Relaxed structures: Pnnm RuP2(010) on I-42d AgAlSe2(103)

4 cells of RuP2(010) on 1 of AgAlSe2(103), with [001] along [010]; the film is strained by +3.4% and +2.7% in the plane and −0.7% along its normal. The learned potential PET-MAD placed the film on the substrate, for up to three pairs of terminations. DFT then relaxed up to 6 Å on each side of the interface, with the rest of the substrate held and the rest of the film rigid, and the same atoms of each slab alone.

The interface (12 Ag, 12 Al, 64 P, 32 Ru and 24 Se atoms), relaxed in r2SCAN+rVV10:
144
Lattice="5.9761 0 0 -2.9881 10.4845 0 0 0 56" pbc="T T F"
Se 0.95 7.962 7.427
Se 1.466 3.709 7.882
Ag 2.786 9.402 8.214
Ag 2.403 6.085 8.535
Al 2.512 2.252 9.245
Se 1.773 0.008 9.297
Al 0.067 8.403 9.529
Ag 0.302 4.455 10.103
Se -1.458 6.587 10.086
Se 4.3 2.586 10.754
Ag -0.078 0.482 11.164
Se 1.474 8.781 11.462
Al 3.028 7.006 11.906
Se 1.683 5.048 12.307
Al 2.988 3.086 12.701
Se 1.494 1.289 13.202
Ag 0 9.605 13.476
Se -1.712 7.623 13.864
Ag 0 5.64 14.251
Se 4.482 3.472 14.526
Al 0 1.675 15.026
Se 1.712 10.178 15.413
Al 2.988 8.195 15.801
Se 1.494 6.399 16.301
Ag 2.988 4.23 16.576
Se 1.276 2.248 16.963
Ag 2.988 0.265 17.35
Se -1.494 8.581 17.625
Al 0 6.785 18.125
Se -1.276 4.803 18.513
Al 0 2.82 18.9
Se 4.482 1.024 19.401
Ag 2.988 9.34 19.675
Se 1.296 7.309 20.092
Ag 3.113 5.401 20.571
Se 1.453 3.276 20.755
Al 2.963 1.49 21.149
Se -1.144 9.906 21.515
Al 0.083 7.915 22.08
Se -1.486 6.2 22.701
Ag 2.669 10.349 22.818
Se 4.368 2.137 22.933
Ag 0.193 4.181 22.986
Se 1.475 8.383 23.936
Al 3.014 6.63 24.59
Al 2.895 2.267 24.756
Se 1.898 4.475 24.977
Se 1.094 0.725 25.114
P 0.549 7.201 26.782
P 3.682 2.091 26.938
P 3.596 7.264 26.861
P 0.669 1.92 27.056
Ru -0.75 3.71 27.624
Ru 2.026 3.731 27.592
Ru 2 8.93 27.614
Ru -0.834 8.975 27.602
P 3.597 0.265 28.249
P 3.612 5.477 28.241
P 0.618 5.55 28.269
P 0.588 0.155 28.352
P 2.104 2.946 29.727
P 5.116 2.933 29.724
P -0.867 8.173 29.701
P 2.083 8.169 29.712
Ru 3.599 1.2 30.429
Ru 0.618 6.425 30.448
Ru 3.606 6.433 30.423
Ru 0.605 1.161 30.455
P -0.874 4.696 31.171
P 2.105 4.692 31.178
P -0.866 9.929 31.171
P 2.094 9.929 31.174
P 0.616 2.054 32.628
P 3.604 2.054 32.628
P 0.616 7.296 32.628
P 3.604 7.296 32.628
Ru -0.878 3.803 33.354
Ru 2.11 3.803 33.354
Ru -0.878 9.045 33.354
Ru 2.11 9.045 33.354
P 0.619 0.314 34.078
P 3.607 0.314 34.078
P 0.619 5.556 34.078
P 3.607 5.556 34.078
P 2.114 2.936 35.552
P 5.102 2.936 35.552
P -0.874 8.178 35.552
P 2.114 8.178 35.552
Ru 0.62 1.186 36.279
Ru 3.608 1.186 36.279
Ru 0.62 6.429 36.279
Ru 3.608 6.429 36.279
P -0.877 4.677 37.002
P 2.111 4.677 37.002
P -0.877 9.919 37.002
P 2.112 9.919 37.002
P 0.616 2.054 38.476
P 3.604 2.054 38.476
P 0.616 7.296 38.476
P 3.604 7.296 38.476
Ru -0.878 3.803 39.203
Ru 2.11 3.803 39.203
Ru -0.878 9.045 39.203
Ru 2.11 9.045 39.203
P 0.619 0.314 39.927
P 3.607 0.314 39.927
P 0.619 5.556 39.927
P 3.607 5.556 39.927
P 2.114 2.936 41.4
P 5.102 2.936 41.4
P -0.874 8.178 41.4
P 2.114 8.178 41.4
Ru 0.62 1.186 42.127
Ru 3.608 1.186 42.127
Ru 0.62 6.429 42.127
Ru 3.608 6.429 42.127
P -0.877 4.677 42.85
P 2.111 4.677 42.85
P -0.877 9.919 42.85
P 2.112 9.919 42.85
P 0.62 2.069 44.324
P 3.608 2.069 44.324
P 0.62 7.311 44.324
P 3.608 7.311 44.324
Ru -0.876 3.808 45.029
Ru 2.112 3.808 45.029
Ru -0.876 9.05 45.029
Ru 2.112 9.05 45.029
P 0.621 0.316 45.768
P 3.609 0.316 45.768
P 0.621 5.558 45.768
P 3.609 5.558 45.768
P 2.107 2.898 47.24
P 5.095 2.898 47.24
P -0.881 8.141 47.24
P 2.107 8.141 47.24
Ru 0.617 1.127 47.865
Ru 3.604 1.127 47.865
Ru 0.617 6.369 47.865
Ru 3.604 6.369 47.865
P -0.887 4.682 48.583
P 2.101 4.682 48.583
P -0.887 9.925 48.583
P 2.101 9.925 48.583

The strained slab of Pnnm RuP2(010) alone (64 P and 32 Ru atoms), relaxed in r2SCAN+rVV10:
96
Lattice="5.9761 0 0 -2.9881 10.4845 0 0 0 35.84" pbc="T T F"
P 0.652 2.134 6.979
P 3.64 2.134 6.979
P 0.652 7.376 6.979
P 3.64 7.376 6.979
Ru -0.842 3.797 7.832
Ru 2.146 3.797 7.832
Ru -0.841 9.039 7.832
Ru 2.147 9.039 7.832
P 0.653 0.386 8.405
P 3.641 0.386 8.405
P 0.652 5.628 8.405
P 3.64 5.628 8.405
P -0.842 3.01 9.892
P 2.146 3.01 9.892
P -0.842 8.252 9.892
P 2.146 8.252 9.892
Ru 0.652 1.253 10.625
Ru 3.64 1.253 10.625
Ru 0.652 6.496 10.625
Ru 3.64 6.496 10.625
P -0.842 4.762 11.344
P 2.146 4.762 11.344
P -0.842 10.005 11.344
P 2.146 10.005 11.344
P 0.652 2.117 12.807
P 3.64 2.117 12.807
P 0.652 7.359 12.807
P 3.64 7.359 12.807
Ru -0.841 3.866 13.533
Ru 2.147 3.866 13.533
Ru -0.841 9.108 13.533
Ru 2.146 9.108 13.533
P 0.656 0.377 14.257
P 3.644 0.377 14.257
P 0.656 5.619 14.257
P 3.644 5.619 14.257
P -0.837 2.999 15.73
P 2.151 2.999 15.73
P -0.837 8.241 15.73
P 2.151 8.241 15.73
Ru 0.657 1.25 16.457
Ru 3.645 1.25 16.457
Ru 0.657 6.492 16.457
Ru 3.645 6.492 16.457
P -0.84 4.74 17.18
P 2.148 4.74 17.18
P -0.84 9.982 17.18
P 2.148 9.982 17.18
P 0.652 2.117 18.655
P 3.64 2.117 18.655
P 0.652 7.359 18.655
P 3.64 7.359 18.655
Ru -0.841 3.866 19.381
Ru 2.147 3.866 19.381
Ru -0.841 9.108 19.381
Ru 2.146 9.108 19.381
P 0.656 0.377 20.105
P 3.644 0.377 20.105
P 0.656 5.619 20.105
P 3.644 5.619 20.105
P -0.837 2.999 21.579
P 2.151 2.999 21.579
P -0.837 8.241 21.579
P 2.151 8.241 21.579
Ru 0.657 1.25 22.305
Ru 3.645 1.25 22.305
Ru 0.657 6.492 22.305
Ru 3.645 6.492 22.305
P -0.84 4.74 23.029
P 2.148 4.74 23.029
P -0.84 9.982 23.029
P 2.148 9.982 23.029
P 0.656 2.132 24.502
P 3.644 2.132 24.502
P 0.656 7.374 24.502
P 3.644 7.374 24.502
Ru -0.84 3.871 25.207
Ru 2.149 3.871 25.207
Ru -0.839 9.113 25.207
Ru 2.149 9.113 25.207
P 0.657 0.379 25.946
P 3.645 0.379 25.946
P 0.657 5.621 25.946
P 3.645 5.621 25.946
P -0.844 2.962 27.418
P 2.144 2.962 27.418
P -0.844 8.204 27.418
P 2.144 8.204 27.418
Ru 0.653 1.19 28.043
Ru 3.641 1.19 28.043
Ru 0.653 6.432 28.043
Ru 3.641 6.432 28.043
P -0.85 4.745 28.762
P 2.138 4.745 28.762
P -0.85 9.988 28.762
P 2.138 9.988 28.762

The interface (12 Ag, 12 Al, 64 P, 32 Ru and 24 Se atoms), relaxed in r2SCAN+rVV10:
144
Lattice="5.9761 0 0 -2.9881 10.4845 0 0 0 56" pbc="T T F"
Se -1.638 8.94 7.2
Se -1.278 5.257 8.317
Al -0.579 7.537 8.566
Ag -2.552 9.796 9.401
Se 4.563 1.524 9.457
Al -0.337 3.574 9.631
Se 1.244 7.983 10.037
Ag 3.106 6.109 10.266
Se 1.685 3.844 10.758
Al 3.024 1.856 11.222
Se -1.323 10.432 11.642
Al 0.02 8.47 12.01
Se -1.493 6.664 12.496
Ag 0.016 4.475 12.711
Se 4.264 2.513 13.182
Ag 0 0.531 13.569
Se 1.494 8.847 13.843
Al 2.988 7.05 14.344
Se 1.712 5.068 14.731
Al 2.988 3.086 15.119
Se 1.494 1.289 15.619
Ag 0 9.605 15.894
Se -1.712 7.623 16.281
Ag 0 5.64 16.669
Se 4.482 3.472 16.943
Al 0 1.675 17.443
Se 1.712 10.178 17.831
Al 2.988 8.195 18.218
Se 1.494 6.399 18.719
Ag 2.988 4.23 18.993
Se 1.276 2.248 19.381
Ag 2.988 0.265 19.768
Se -1.494 8.581 20.042
Al 0.04 6.814 20.616
Se -1.294 4.849 20.966
Al 0.01 2.867 21.297
Se 4.459 1.091 21.715
Ag 2.582 9.187 21.826
Se 1.201 7.191 22.751
Se 1.57 3.24 23.083
Ag 3.203 5.368 23.121
Al 2.905 1.299 23.55
Se -1.414 9.824 23.574
Al -0.247 8.072 24.643
Ag -0.243 3.796 24.826
Ag 2.276 9.153 24.768
Se -1.467 6.098 25.241
Se 4.462 1.114 25.274
P 2.55 3.224 27.004
P -0.363 8.416 27.092
P 2.558 8.4 27.068
P -0.37 3.234 27.179
Ru 4.065 1.539 27.828
Ru -1.887 6.743 27.81
Ru 1.096 1.506 27.892
Ru 1.103 6.719 27.896
P 2.584 4.911 28.482
P -0.416 4.968 28.545
P -0.386 10.212 28.461
P 2.558 10.199 28.464
P -1.918 7.54 29.938
P 1.084 2.296 29.965
P 4.054 2.297 29.959
P 1.085 7.532 29.969
Ru -0.423 4.06 30.699
Ru 2.578 4.054 30.692
Ru -0.412 9.284 30.661
Ru 2.571 9.295 30.668
P 1.078 0.538 31.405
P 4.063 0.551 31.408
P 1.081 5.781 31.418
P 4.06 5.8 31.411
P -0.417 3.184 32.87
P 2.571 3.184 32.87
P -0.417 8.426 32.87
P 2.571 8.426 32.87
Ru 1.077 1.435 33.596
Ru 4.065 1.435 33.596
Ru 1.077 6.678 33.596
Ru 4.065 6.678 33.596
P -0.414 4.925 34.32
P 2.574 4.925 34.32
P -0.414 10.167 34.32
P 2.574 10.167 34.32
P 1.081 2.302 35.794
P 4.069 2.302 35.794
P -1.907 7.544 35.794
P 1.081 7.544 35.794
Ru -0.413 4.052 36.52
Ru 2.575 4.052 36.52
Ru -0.413 9.294 36.52
Ru 2.575 9.294 36.52
P 1.078 0.561 37.244
P 4.066 0.561 37.244
P 1.078 5.804 37.244
P 4.066 5.804 37.244
P -0.417 3.184 38.718
P 2.571 3.184 38.718
P -0.417 8.426 38.718
P 2.571 8.426 38.718
Ru 1.077 1.435 39.444
Ru 4.065 1.435 39.444
Ru 1.077 6.678 39.444
Ru 4.065 6.678 39.444
P -0.414 4.925 40.168
P 2.574 4.925 40.168
P -0.414 10.167 40.168
P 2.574 10.167 40.168
P 1.081 2.302 41.642
P 4.069 2.302 41.642
P -1.907 7.544 41.642
P 1.081 7.544 41.642
Ru -0.413 4.052 42.369
Ru 2.575 4.052 42.369
Ru -0.413 9.294 42.369
Ru 2.575 9.294 42.369
P 1.078 0.561 43.092
P 4.066 0.561 43.092
P 1.078 5.804 43.092
P 4.066 5.804 43.092
P -0.413 3.169 44.565
P 2.575 3.169 44.565
P -0.413 8.411 44.565
P 2.575 8.411 44.565
Ru 1.079 1.43 45.27
Ru 4.067 1.43 45.27
Ru 1.079 6.672 45.27
Ru 4.067 6.672 45.27
P -0.412 4.922 46.01
P 2.575 4.922 46.01
P -0.412 10.164 46.01
P 2.575 10.164 46.01
P 1.074 2.34 47.481
P 4.062 2.34 47.481
P -1.914 7.582 47.481
P 1.074 7.582 47.481
Ru -0.417 4.112 48.106
Ru 2.571 4.112 48.106
Ru -0.417 9.354 48.106
Ru 2.571 9.354 48.106
P 1.068 0.556 48.825
P 4.056 0.556 48.825
P 1.068 5.798 48.825
P 4.056 5.798 48.825
